Relaxed structures from a DFT study of these cases:
- (cyclopentadienyl)tris(dimethylamido)hafnium adsorbed on a full inhibitor layer of N,N-dimethylaniline (bound by PhNMe2 → C8H10N* + ½ H2; 2.0 per nm²) on bare W(110)
- the reaction HfCp(NMe2)3 → C11H22HfN3* + H* (by C-H scission; HfCp(NMe2)3 = (cyclopentadienyl)tris(dimethylamido)hafnium) at a full inhibitor layer of N,N-dimethylaniline (bound by PhNMe2 → C8H10N* + ½ H2; 2.0 per nm²) on bare W(110)
- the reaction HfCp(NMe2)3 → Hf(C5H5)(NMe2)2* + NMe2* (HfCp(NMe2)3 = (cyclopentadienyl)tris(dimethylamido)hafnium) at a full inhibitor layer of N,N-dimethylaniline (bound by PhNMe2 → C8H10N* + ½ H2; 2.0 per nm²) on bare W(110)
- (cyclopentadienyl)tris(dimethylamido)hafnium adsorbed on a full inhibitor layer of N,N-dimethylaniline (bound by PhNMe2 → C8H10N* + ½ H2; 2.0 per nm²), less one molecule per cell, on bare W(110)
- the reaction HfCp(NMe2)3 → C11H22HfN3* + H* (by C-H scission; HfCp(NMe2)3 = (cyclopentadienyl)tris(dimethylamido)hafnium) at a full inhibitor layer of N,N-dimethylaniline (bound by PhNMe2 → C8H10N* + ½ H2; 2.0 per nm²), less one molecule per cell, on bare W(110)

They can include metastable forms and reference structures, such as a clean host or a free molecule. Learned potentials proposed many of the starting structures, and made any amorphous part.

A slab (C35H53HfN6W84), relaxed in r2SCAN+rVV10 with the first 42 atoms held:
179
Lattice="12.9382 0 0 -5.9863 11.47 0 0 0 30" pbc="T T F"
W 3.862 0.273 6
W 11.586 0.819 6
W 6.373 1.365 6
W 1.159 1.912 6
W 8.883 2.458 6
W 3.669 3.004 6
W -1.545 3.55 6
W 6.179 4.096 6
W 0.965 4.643 6
W 8.69 5.189 6
W 3.476 5.735 6
W -1.738 6.281 6
W 5.986 6.827 6
W 0.772 7.374 6
W 8.497 7.92 6
W 3.283 8.466 6
W -1.931 9.012 6
W 5.793 9.558 6
W 0.579 10.104 6
W -4.635 10.651 6
W 3.09 11.197 6
W 0 0 8.235
W 7.724 0.546 8.235
W 2.51 1.092 8.235
W 10.235 1.639 8.235
W 5.021 2.185 8.235
W -0.193 2.731 8.235
W 7.531 3.277 8.235
W 2.317 3.823 8.235
W 10.042 4.37 8.235
W 4.828 4.916 8.235
W -0.386 5.462 8.235
W 7.338 6.008 8.235
W 2.124 6.554 8.235
W -3.09 7.101 8.235
W 4.635 7.647 8.235
W -0.579 8.193 8.235
W 7.145 8.739 8.235
W 1.931 9.285 8.235
W -3.283 9.832 8.235
W 4.441 10.378 8.235
W -0.772 10.924 8.235
W 8.683 5.203 10.441
W 3.845 0.267 10.457
W 11.594 0.81 10.489
W 6.358 1.351 10.455
W 1.149 1.889 10.471
W 8.878 2.477 10.452
W 3.658 3.002 10.483
W -1.55 3.539 10.479
W 6.194 4.107 10.451
W 0.967 4.637 10.483
W 3.476 5.745 10.469
W -1.733 6.289 10.487
W 5.978 6.813 10.476
W 0.786 7.363 10.471
W 8.499 7.929 10.484
W 3.273 8.47 10.489
W -1.913 9.025 10.474
W 5.789 9.551 10.471
W 0.583 10.078 10.474
W -4.638 10.659 10.465
W 3.084 11.209 10.466
W 7.729 0.519 12.613
W 5.087 2.188 12.612
W 7.541 3.273 12.559
W 2.342 3.787 12.626
W -0.429 5.484 12.636
W -3.106 7.109 12.61
W 7.169 8.738 12.614
W 1.849 9.294 12.64
W 2.519 1.076 12.732
W 10.179 1.688 12.673
W -0.183 2.737 12.677
W 10.047 4.389 12.674
W 4.829 4.865 12.699
W 7.344 5.988 12.701
W 2.143 6.502 12.743
W 4.603 7.677 12.728
W -3.279 9.825 12.743
W -0.755 10.966 12.683
W 6.89 11.465 12.714
W -0.622 8.167 12.756
W 4.403 10.363 12.762
C -1.479 4.411 14.502
C 7.676 7.316 14.514
C 9.5 0.529 14.608
C 4.481 0.886 14.555
C 3.352 4.876 14.636
C 11.514 1.92 14.705
H -0.739 5.235 14.709
C 5.495 6.119 14.711
C 0.677 8.672 14.652
C -1.47 9.898 14.717
C 12.374 0.734 14.818
H 5.049 1.805 14.816
N -0.719 3.172 14.818
C 3.355 7.331 14.823
H 7.193 8.268 14.831
C 5.729 10.91 14.825
C -3.608 11.128 14.831
H 8.428 0.464 14.875
C 3.038 0.948 14.859
C 10.097 1.834 14.885
H 2.846 3.947 14.948
C 4.8 4.858 14.871
C 2.579 6.106 14.878
N 6.938 6.1 14.856
C 4.803 7.391 14.883
N -0.762 8.649 14.893
C -2.923 9.846 14.891
C 4.276 10.752 14.874
C -0.74 11.137 14.854
H 8.647 7.279 15.014
H 1.165 9.598 14.999
H 1.077 7.821 15.181
H 2.897 8.223 15.221
H 9.505 2.629 15.322
H -2.241 4.624 15.272
H 6.288 10.117 15.311
H -4.595 11.071 15.257
H 5.254 4.036 15.404
H 0.174 11.187 15.431
H 0.263 0.832 15.511
H 5.244 8.147 15.529
H 2.688 1.693 15.569
H 1.772 6.052 15.608
H -3.349 9.117 15.573
H 3.874 10.033 15.582
H 7.19 4.253 15.831
H -2.202 7.414 15.804
H 0.715 4.244 15.877
C 7.492 5.292 15.944
H 8.578 5.336 15.872
C 0.124 3.339 16.008
C -1.207 7.807 16.01
H 0.806 2.502 16.129
H -0.525 6.964 16.097
H 6.977 1.481 16.295
H -0.503 3.432 16.904
H 7.158 5.67 16.917
H -1.212 8.382 16.943
H 2.188 9.942 16.961
H 4.542 2.335 17.051
C 6.752 2.062 17.177
H -1.78 11.28 17.311
H 8.713 0.094 17.428
C 5.474 2.524 17.565
C 2.402 10.601 17.819
H 2.659 0.337 17.99
H 8.752 2.304 18.135
C 7.69 2.503 18.143
H -2.778 10.139 18.219
C -2.436 11.187 18.182
H 0.665 8.726 18.277
H 3.253 10.15 18.353
N 1.242 10.724 18.67
C 5.623 3.253 18.772
C 6.992 3.244 19.124
C 0.836 9.403 19.128
Hf 6.128 0.844 19.33
H 4.823 3.726 19.323
N 4.23 0.092 19.405
H -0.085 9.455 19.714
H 1.614 8.938 19.753
H 7.425 3.697 20.003
H 2.465 0.529 20.493
H -2.945 10.335 20.646
C -2.611 11.38 20.556
N 6.583 0.943 21.313
H 1.913 10.782 21.378
H 3.904 0.173 21.473
H 5.365 2.632 21.633
C 7.511 0.094 22.03
C 6.076 1.995 22.167
H 8.366 0.667 22.419
H 6.882 2.639 22.552
H 1.04 11.083 22.894
H 5.547 1.582 23.039

A slab (C35H53HfN6W84), relaxed in r2SCAN+rVV10 with the first 42 atoms held:
179
Lattice="12.9382 0 0 -5.9863 11.47 0 0 0 30" pbc="T T F"
W 3.862 0.273 6
W 11.586 0.819 6
W 6.373 1.365 6
W 1.159 1.912 6
W 8.883 2.458 6
W 3.669 3.004 6
W -1.545 3.55 6
W 6.179 4.096 6
W 0.965 4.643 6
W 8.69 5.189 6
W 3.476 5.735 6
W -1.738 6.281 6
W 5.986 6.827 6
W 0.772 7.374 6
W 8.497 7.92 6
W 3.283 8.466 6
W -1.931 9.012 6
W 5.793 9.558 6
W 0.579 10.104 6
W -4.635 10.651 6
W 3.09 11.197 6
W 0 0 8.235
W 7.724 0.546 8.235
W 2.51 1.092 8.235
W 10.235 1.639 8.235
W 5.021 2.185 8.235
W -0.193 2.731 8.235
W 7.531 3.277 8.235
W 2.317 3.823 8.235
W 10.042 4.37 8.235
W 4.828 4.916 8.235
W -0.386 5.462 8.235
W 7.338 6.008 8.235
W 2.124 6.554 8.235
W -3.09 7.101 8.235
W 4.635 7.647 8.235
W -0.579 8.193 8.235
W 7.145 8.739 8.235
W 1.931 9.285 8.235
W -3.283 9.832 8.235
W 4.441 10.378 8.235
W -0.772 10.924 8.235
W 8.689 5.202 10.446
W 3.842 0.267 10.459
W 11.592 0.812 10.494
W 6.357 1.35 10.455
W 1.144 1.891 10.477
W 8.877 2.47 10.452
W 3.655 3.001 10.483
W -1.554 3.539 10.476
W 6.195 4.104 10.45
W 0.965 4.641 10.484
W 3.477 5.744 10.469
W -1.729 6.293 10.485
W 5.982 6.81 10.474
W 0.789 7.365 10.468
W 8.499 7.929 10.485
W 3.275 8.468 10.485
W -1.913 9.024 10.475
W 5.789 9.551 10.473
W 0.582 10.078 10.472
W -4.64 10.661 10.469
W 3.083 11.209 10.465
W 7.729 0.517 12.616
W 5.088 2.183 12.612
W 7.539 3.26 12.562
W 2.347 3.786 12.63
W 10.029 4.389 12.645
W -0.424 5.468 12.635
W -3.105 7.108 12.618
W 7.171 8.737 12.612
W 1.85 9.29 12.636
W 2.514 1.078 12.737
W 10.174 1.678 12.687
W -0.181 2.745 12.694
W 4.833 4.86 12.697
W 7.345 5.983 12.698
W 2.146 6.502 12.735
W 4.606 7.669 12.729
W -0.624 8.153 12.748
W -3.276 9.822 12.742
W -0.753 10.965 12.682
W 6.89 11.468 12.729
W 4.403 10.352 12.754
C -1.373 4.334 14.436
C 7.69 7.312 14.503
C 9.502 0.49 14.615
C 4.493 0.877 14.553
C 3.372 4.853 14.637
C 0.691 8.661 14.637
C 11.533 1.851 14.719
C 5.508 6.11 14.705
C -1.455 9.891 14.708
C 12.375 0.654 14.842
H 5.061 1.798 14.81
N -0.672 3.087 14.834
H 10.517 4.358 14.831
C 3.361 7.309 14.814
H 7.205 8.263 14.82
C 5.711 10.843 14.839
C -3.592 11.118 14.839
H 8.429 0.436 14.881
C 3.05 0.939 14.861
C 10.113 1.787 14.897
C 4.82 4.845 14.869
C 2.589 6.08 14.87
N 6.952 6.095 14.85
C 4.81 7.379 14.881
N -0.748 8.641 14.885
C -2.908 9.837 14.891
C 4.261 10.703 14.875
C -0.725 11.13 14.852
H 2.874 3.921 14.95
H -0.876 5.16 14.967
H 8.662 7.277 15.004
H 1.179 9.588 14.983
H 1.091 7.813 15.17
H 2.899 8.198 15.217
H 6.261 10.035 15.309
H -4.577 11.056 15.266
H 9.526 2.575 15.35
H 5.282 4.026 15.397
H 0.187 11.179 15.433
H 5.244 8.131 15.536
H 0.252 0.742 15.551
H 2.705 1.681 15.576
H 1.785 6.023 15.604
H -3.331 9.106 15.572
H 3.842 9.976 15.563
H 7.219 4.251 15.826
H -2.178 7.406 15.814
H 0.776 4.154 15.878
C 7.507 5.293 15.942
H 8.594 5.35 15.88
C 0.165 3.264 16.024
C -1.185 7.809 16.011
H -0.493 6.974 16.108
H 0.828 2.416 16.159
H 6.974 1.469 16.266
H -0.465 3.384 16.915
H 7.162 5.666 16.912
H -1.191 8.393 16.938
H 4.552 2.345 17.034
H 2.168 9.927 16.982
C 6.761 2.062 17.143
H -1.71 11.217 17.314
H 8.711 0.081 17.42
C 5.489 2.537 17.536
C 2.393 10.597 17.828
H 2.709 0.298 17.923
H 8.772 2.306 18.078
C 7.711 2.511 18.094
C -2.389 11.162 18.171
H 0.638 8.749 18.313
H -2.729 10.116 18.251
H 3.244 10.147 18.363
C 5.655 3.286 18.729
N 1.239 10.744 18.684
C 7.027 3.273 19.068
C 0.82 9.433 19.156
Hf 6.139 0.885 19.32
H 4.863 3.773 19.279
N 4.242 0.132 19.391
H -0.097 9.5 19.745
H 1.596 8.964 19.782
H 7.472 3.737 19.936
H 2.446 0.646 20.39
C 3.35 0.029 20.523
H -2.981 10.463 20.668
N 6.548 1.046 21.311
H 3.852 0.349 21.437
H 1.682 10.745 21.45
H 5.518 2.863 21.578
C 7.337 0.103 22.077
C 6.13 2.155 22.14
H 8.232 0.58 22.505
H 6.99 2.706 22.554
H 0.774 11.157 22.917
H 5.528 1.81 22.994

A slab (C35H53HfN6W84), relaxed in r2SCAN+rVV10 with the first 42 atoms held:
179
Lattice="12.9382 0 0 -5.9863 11.47 0 0 0 30" pbc="T T F"
W 3.862 0.273 6
W 11.586 0.819 6
W 6.373 1.365 6
W 1.159 1.912 6
W 8.883 2.458 6
W 3.669 3.004 6
W -1.545 3.55 6
W 6.179 4.096 6
W 0.965 4.643 6
W 8.69 5.189 6
W 3.476 5.735 6
W -1.738 6.281 6
W 5.986 6.827 6
W 0.772 7.374 6
W 8.497 7.92 6
W 3.283 8.466 6
W -1.931 9.012 6
W 5.793 9.558 6
W 0.579 10.104 6
W -4.635 10.651 6
W 3.09 11.197 6
W 0 0 8.235
W 7.724 0.546 8.235
W 2.51 1.092 8.235
W 10.235 1.639 8.235
W 5.021 2.185 8.235
W -0.193 2.731 8.235
W 7.531 3.277 8.235
W 2.317 3.823 8.235
W 10.042 4.37 8.235
W 4.828 4.916 8.235
W -0.386 5.462 8.235
W 7.338 6.008 8.235
W 2.124 6.554 8.235
W -3.09 7.101 8.235
W 4.635 7.647 8.235
W -0.579 8.193 8.235
W 7.145 8.739 8.235
W 1.931 9.285 8.235
W -3.283 9.832 8.235
W 4.441 10.378 8.235
W -0.772 10.924 8.235
W 6.187 4.106 10.446
W 8.676 5.203 10.445
W 3.849 0.267 10.459
W 11.594 0.812 10.484
W 6.361 1.356 10.46
W 1.153 1.888 10.473
W 8.878 2.479 10.463
W 3.659 3.003 10.484
W -1.546 3.537 10.476
W 0.965 4.637 10.483
W 3.473 5.747 10.47
W -1.735 6.287 10.486
W 5.975 6.812 10.473
W 0.784 7.362 10.474
W 8.502 7.932 10.477
W 3.272 8.468 10.487
W -1.911 9.028 10.473
W 5.788 9.552 10.467
W 0.584 10.078 10.475
W -4.636 10.662 10.463
W 3.083 11.207 10.464
W 7.741 0.514 12.618
W 5.1 2.189 12.615
W 7.554 3.262 12.598
W 2.347 3.788 12.627
W -0.426 5.487 12.639
W -3.109 7.117 12.61
W 7.172 8.751 12.602
W 1.855 9.291 12.643
W 2.519 1.074 12.738
W 10.203 1.651 12.665
W -0.187 2.744 12.663
W 10.039 4.402 12.696
W 4.832 4.868 12.697
W 7.326 6.021 12.673
W 2.147 6.504 12.749
W 4.602 7.673 12.728
W -3.275 9.827 12.74
W -0.749 10.972 12.691
W 6.895 11.463 12.716
W -0.621 8.169 12.75
W 4.407 10.358 12.764
H 8.645 4.006 13.915
C -1.501 4.395 14.52
C 7.686 7.362 14.472
C 9.515 0.501 14.62
C 4.472 0.882 14.564
C 3.38 4.871 14.648
H -0.708 5.208 14.641
C 11.533 1.892 14.708
C 5.511 6.143 14.702
C 0.684 8.665 14.667
C -1.466 9.888 14.73
C 12.39 0.707 14.825
H 5.048 1.793 14.844
N -0.718 3.156 14.809
N 6.956 6.148 14.84
C 3.359 7.328 14.823
H 7.207 8.317 14.793
C 5.736 10.884 14.829
C -3.612 11.109 14.825
H 8.438 0.451 14.873
C 3.028 0.935 14.864
C 10.123 1.793 14.878
C 4.831 4.872 14.869
C 2.596 6.096 14.888
C 4.807 7.405 14.882
N -0.761 8.633 14.885
C -2.92 9.83 14.891
C 4.281 10.723 14.882
C -0.744 11.132 14.861
H 2.885 3.938 14.962
H 8.663 7.327 14.962
H 1.156 9.589 15.04
H 9.535 2.632 15.216
H 1.079 7.806 15.184
H 2.893 8.217 15.22
H -4.599 11.044 15.248
H 6.297 10.088 15.31
H 5.311 4.035 15.354
H -2.14 4.656 15.381
H 0.18 11.217 15.423
H 0.277 0.801 15.521
H 5.244 8.167 15.523
H 2.659 1.684 15.559
H 1.791 6.035 15.62
H -2.214 7.312 15.631
H -3.344 9.099 15.574
H 3.873 10.003 15.59
H 0.727 4.237 15.844
H 7.246 4.343 15.854
C 7.523 5.387 15.947
H 8.61 5.444 15.879
C -1.243 7.714 15.923
C 0.145 3.326 15.982
H -0.547 6.881 15.983
H 0.836 2.494 16.086
H 7.798 2.218 16.265
H -0.467 3.411 16.891
H 7.182 5.794 16.906
H -1.321 8.212 16.893
C 7.016 2.174 17.015
H 1.849 10.955 17.033
H 6.253 2.939 17.052
H -2.31 11.229 17.079
H 3.797 2.277 17.251
H 3.966 4.008 17.534
H 9.004 0.672 17.621
C 8.04 0.203 17.839
H -0.137 9.817 17.756
N 6.985 1.204 17.93
C 3.664 3.062 18.004
C -2.038 10.931 18.083
H 2.588 3.132 18.228
C -0.891 10.174 18.441
H 2.127 11.12 18.777
N 4.447 2.781 19.194
H 2.323 0.33 19.327
C -2.748 11.23 19.268
Hf 5.406 1.003 19.355
H 4.629 4.795 19.801
C -0.894 10.007 19.842
H 7.2 2.81 20.16
C 4.29 3.823 20.186
H -0.142 9.492 20.421
C -2.035 10.674 20.359
H 3.237 3.94 20.482
N 6.412 1.087 21.109
H 8.371 1.908 21.128
C 7.32 2.227 21.082
H 4.866 3.591 21.084
H -2.319 10.74 21.399
H 7.136 2.909 21.924
C 6.549 0.345 22.337
H -0.118 10.965 22.356
H 1.587 11.436 22.467
H 6.329 0.975 23.211

A slab (C35H53HfN6W84), relaxed in r2SCAN+rVV10 with the first 42 atoms held:
179
Lattice="12.9382 0 0 -5.9863 11.47 0 0 0 30" pbc="T T F"
W 3.862 0.273 6
W 11.586 0.819 6
W 6.373 1.365 6
W 1.159 1.912 6
W 8.883 2.458 6
W 3.669 3.004 6
W -1.545 3.55 6
W 6.179 4.096 6
W 0.965 4.643 6
W 8.69 5.189 6
W 3.476 5.735 6
W -1.738 6.281 6
W 5.986 6.827 6
W 0.772 7.374 6
W 8.497 7.92 6
W 3.283 8.466 6
W -1.931 9.012 6
W 5.793 9.558 6
W 0.579 10.104 6
W -4.635 10.651 6
W 3.09 11.197 6
W 0 0 8.235
W 7.724 0.546 8.235
W 2.51 1.092 8.235
W 10.235 1.639 8.235
W 5.021 2.185 8.235
W -0.193 2.731 8.235
W 7.531 3.277 8.235
W 2.317 3.823 8.235
W 10.042 4.37 8.235
W 4.828 4.916 8.235
W -0.386 5.462 8.235
W 7.338 6.008 8.235
W 2.124 6.554 8.235
W -3.09 7.101 8.235
W 4.635 7.647 8.235
W -0.579 8.193 8.235
W 7.145 8.739 8.235
W 1.931 9.285 8.235
W -3.283 9.832 8.235
W 4.441 10.378 8.235
W -0.772 10.924 8.235
W 6.188 4.106 10.443
W 8.676 5.205 10.446
W 3.847 0.267 10.457
W 11.594 0.81 10.485
W 6.362 1.356 10.455
W 1.151 1.888 10.472
W 8.879 2.479 10.461
W 3.658 3.002 10.481
W -1.546 3.538 10.475
W 0.965 4.638 10.483
W 3.473 5.747 10.469
W -1.735 6.288 10.49
W 5.976 6.813 10.475
W 0.783 7.362 10.476
W 8.503 7.932 10.48
W 3.273 8.467 10.488
W -1.912 9.027 10.475
W 5.79 9.551 10.469
W 0.583 10.076 10.473
W -4.636 10.662 10.464
W 3.084 11.206 10.463
W 7.74 0.516 12.613
W 5.104 2.192 12.606
W 7.556 3.26 12.594
W 2.346 3.788 12.623
W -0.427 5.487 12.643
W -3.109 7.12 12.618
W 7.174 8.75 12.608
W 1.856 9.291 12.639
W 2.518 1.078 12.737
W 10.202 1.649 12.663
W -0.19 2.745 12.66
W 10.039 4.402 12.695
W 4.834 4.867 12.693
W 7.327 6.016 12.677
W 4.603 7.672 12.73
W -3.274 9.832 12.747
W -0.75 10.97 12.682
W 6.895 11.465 12.72
W 2.149 6.503 12.75
W -0.623 8.167 12.761
W 4.408 10.356 12.764
H 8.641 4.013 13.911
C 4.483 0.893 14.542
C -1.506 4.392 14.523
C 7.693 7.338 14.48
C 9.513 0.492 14.623
C 3.375 4.87 14.636
H -0.716 5.206 14.65
C 11.53 1.886 14.705
C 5.514 6.128 14.705
C 0.7 8.681 14.658
C -1.447 9.907 14.732
C 12.389 0.702 14.828
H 5.048 1.82 14.793
N -0.723 3.152 14.805
C 3.366 7.323 14.828
H 7.22 8.294 14.805
C 5.737 10.879 14.833
C -3.596 11.127 14.831
C -0.724 11.152 14.848
H 8.438 0.438 14.885
C 3.043 0.954 14.86
C 10.119 1.786 14.875
H 2.873 3.936 14.937
C 4.826 4.859 14.863
C 2.596 6.095 14.888
N 6.959 6.125 14.85
C 4.813 7.393 14.886
N -0.742 8.655 14.896
C -2.901 9.85 14.898
C 4.283 10.716 14.883
H 8.673 7.299 14.967
H 1.182 9.605 15.019
H 9.527 2.621 15.217
H 1.095 7.825 15.181
H 2.904 8.214 15.226
H 6.298 10.084 15.313
H -4.582 11.062 15.258
H 5.298 4.024 15.362
H -2.15 4.647 15.382
H 0.201 11.245 15.407
H 0.271 0.798 15.529
H 5.254 8.154 15.525
H 2.7 1.697 15.574
H 1.792 6.034 15.62
H -3.326 9.12 15.58
H 3.874 9.996 15.589
H 0.717 4.236 15.84
H -2.194 7.428 15.796
H 8.602 5.378 15.879
C 0.148 3.317 15.972
H 7.177 4.35 15.97
C 7.516 5.384 15.981
H -0.525 6.92 16.022
C -1.183 7.786 15.993
H 0.85 2.493 16.055
H 8.027 1.859 16.525
H 6.162 2.044 16.595
H -0.454 3.382 16.889
H 7.228 5.863 16.925
H -1.151 8.319 16.949
H 3.663 0.031 17.13
C 7.108 1.887 17.099
H 2.864 3.472 17.186
H 4.833 4.594 17.594
H 0.088 10.448 17.601
H 2.363 2.061 18.136
C -1.953 11.18 18.094
C 2.859 3.03 18.193
C -0.68 10.618 18.342
N 7.12 1.735 18.425
C 4.886 4.191 18.615
H 8.906 0.63 18.661
H 9.097 2.387 18.745
N 4.209 2.901 18.699
H 2.247 3.69 18.827
H 5.945 4.1 18.876
C 8.439 1.554 19.02
H 4.429 4.935 19.285
C -2.635 11.273 19.334
H 2.354 0.186 19.486
Hf 5.305 1.369 19.475
C -0.577 10.351 19.73
H 8.355 1.512 20.106
H 0.282 9.923 20.226
C -1.785 10.758 20.344
H 5.482 3.858 21.109
N 5.846 1.797 21.4
H -2.015 10.703 21.397
C 5.809 3.167 21.887
H 0.312 11.347 22.139
H 6.8 3.494 22.234
C 6.247 0.913 22.474
H 5.116 3.271 22.735
H 7.238 1.187 22.864
H 5.547 0.963 23.322

A slab (C35H53HfN6W84, net moment 0.9 μB), relaxed in r2SCAN+rVV10 with the first 42 atoms held:
179
Lattice="12.9382 0 0 -5.9863 11.47 0 0 0 30" pbc="T T F"
W 3.862 0.273 6
W 11.586 0.819 6
W 6.373 1.365 6
W 1.159 1.912 6
W 8.883 2.458 6
W 3.669 3.004 6
W -1.545 3.55 6
W 6.179 4.096 6
W 0.965 4.643 6
W 8.69 5.189 6
W 3.476 5.735 6
W -1.738 6.281 6
W 5.986 6.827 6
W 0.772 7.374 6
W 8.497 7.92 6
W 3.283 8.466 6
W -1.931 9.012 6
W 5.793 9.558 6
W 0.579 10.104 6
W -4.635 10.651 6
W 3.09 11.197 6
W 0 0 8.235
W 7.724 0.546 8.235
W 2.51 1.092 8.235
W 10.235 1.639 8.235
W 5.021 2.185 8.235
W -0.193 2.731 8.235
W 7.531 3.277 8.235
W 2.317 3.823 8.235
W 10.042 4.37 8.235
W 4.828 4.916 8.235
W -0.386 5.462 8.235
W 7.338 6.008 8.235
W 2.124 6.554 8.235
W -3.09 7.101 8.235
W 4.635 7.647 8.235
W -0.579 8.193 8.235
W 7.145 8.739 8.235
W 1.931 9.285 8.235
W -3.283 9.832 8.235
W 4.441 10.378 8.235
W -0.772 10.924 8.235
W 6.188 4.105 10.445
W 8.676 5.204 10.445
W 3.848 0.267 10.459
W 11.594 0.811 10.484
W 6.361 1.357 10.459
W 1.152 1.888 10.473
W 8.878 2.479 10.462
W 3.659 3.002 10.484
W -1.546 3.538 10.476
W 0.965 4.637 10.483
W 3.473 5.747 10.47
W -1.735 6.288 10.488
W 5.975 6.812 10.474
W 0.784 7.361 10.473
W 8.502 7.932 10.478
W 3.272 8.468 10.487
W -1.911 9.028 10.472
W 5.789 9.552 10.468
W 0.584 10.077 10.474
W -4.636 10.663 10.463
W 3.083 11.207 10.464
W 7.742 0.514 12.615
W 5.101 2.188 12.615
W 7.555 3.261 12.595
W 2.347 3.788 12.627
W -0.427 5.486 12.64
W -3.109 7.118 12.613
W 7.172 8.751 12.605
W 1.857 9.29 12.642
W 2.519 1.075 12.736
W 10.202 1.65 12.664
W -0.189 2.745 12.663
W 10.04 4.403 12.695
W 4.832 4.867 12.695
W 7.327 6.021 12.675
W 2.148 6.504 12.747
W 4.602 7.673 12.729
W -3.272 9.83 12.74
W -0.747 10.973 12.69
W 6.895 11.464 12.718
W -0.62 8.168 12.752
W 4.409 10.356 12.764
H 8.641 4.015 13.909
C -1.5 4.393 14.522
C 7.685 7.356 14.475
C 9.516 0.499 14.626
C 4.488 0.884 14.57
C 3.381 4.866 14.648
H -0.709 5.206 14.647
C 11.534 1.889 14.707
C 5.511 6.138 14.7
C 0.683 8.659 14.663
C -1.46 9.891 14.732
C 12.39 0.704 14.827
N -0.717 3.153 14.809
N 6.955 6.143 14.842
C 3.358 7.323 14.824
H 7.207 8.313 14.794
C 5.737 10.882 14.834
C -3.602 11.118 14.827
H 8.441 0.449 14.884
C 3.042 0.94 14.863
H 5.062 1.793 14.855
C 10.123 1.791 14.877
C 4.832 4.867 14.867
C 2.597 6.09 14.886
C 4.806 7.401 14.882
N -0.76 8.635 14.887
C -2.914 9.836 14.89
C 4.283 10.722 14.884
C -0.734 11.132 14.865
H 2.888 3.934 14.964
H 8.661 7.323 14.967
H 1.164 9.582 15.028
H 9.535 2.623 15.23
H 1.076 7.8 15.182
H 2.892 8.21 15.224
H -4.589 11.056 15.25
H 6.297 10.087 15.315
H 5.31 4.035 15.363
H -2.145 4.649 15.38
H 0.188 11.211 15.428
H 0.275 0.8 15.525
H 5.243 8.161 15.525
H 2.676 1.69 15.557
H 1.79 6.03 15.616
H -2.212 7.321 15.65
H -3.341 9.106 15.57
H 3.874 10 15.588
H 0.726 4.234 15.846
H 7.254 4.33 15.848
H 8.603 5.449 15.902
C -1.241 7.726 15.935
C 0.146 3.322 15.983
C 7.516 5.377 15.952
H -0.544 6.893 16.004
H 0.839 2.492 16.085
H 7.746 2.142 16.276
H -0.465 3.404 16.891
H 7.154 5.768 16.91
H -1.315 8.236 16.899
C 7 2.15 17.062
H 6.248 2.927 17.094
H 1.906 10.996 17.093
H -2.292 11.252 17.144
H 3.814 2.29 17.293
H 3.956 4.025 17.567
H 9.026 0.69 17.789
H -0.122 9.842 17.829
C 8.051 0.212 17.939
N 6.994 1.205 18.033
C 3.669 3.075 18.042
C -2.024 10.957 18.149
H 2.591 3.132 18.266
C -0.878 10.201 18.511
H 2.109 11.086 18.853
N 4.457 2.815 19.231
C -2.736 11.259 19.333
H 2.338 0.364 19.394
Hf 5.425 1.038 19.425
H 4.643 4.838 19.805
C -0.883 10.038 19.913
C 4.301 3.872 20.206
H 7.229 2.859 20.255
C -2.025 10.706 20.425
H 3.248 3.998 20.498
H -0.131 9.526 20.495
H 4.875 3.655 21.108
N 6.403 1.152 21.198
H 8.373 1.946 21.245
C 7.327 2.279 21.179
H -2.31 10.776 21.464
H 7.139 2.965 22.018
C 6.521 0.41 22.428
H -0.154 11.037 22.443
H 7.541 0.019 22.567
H 6.3 1.042 23.301
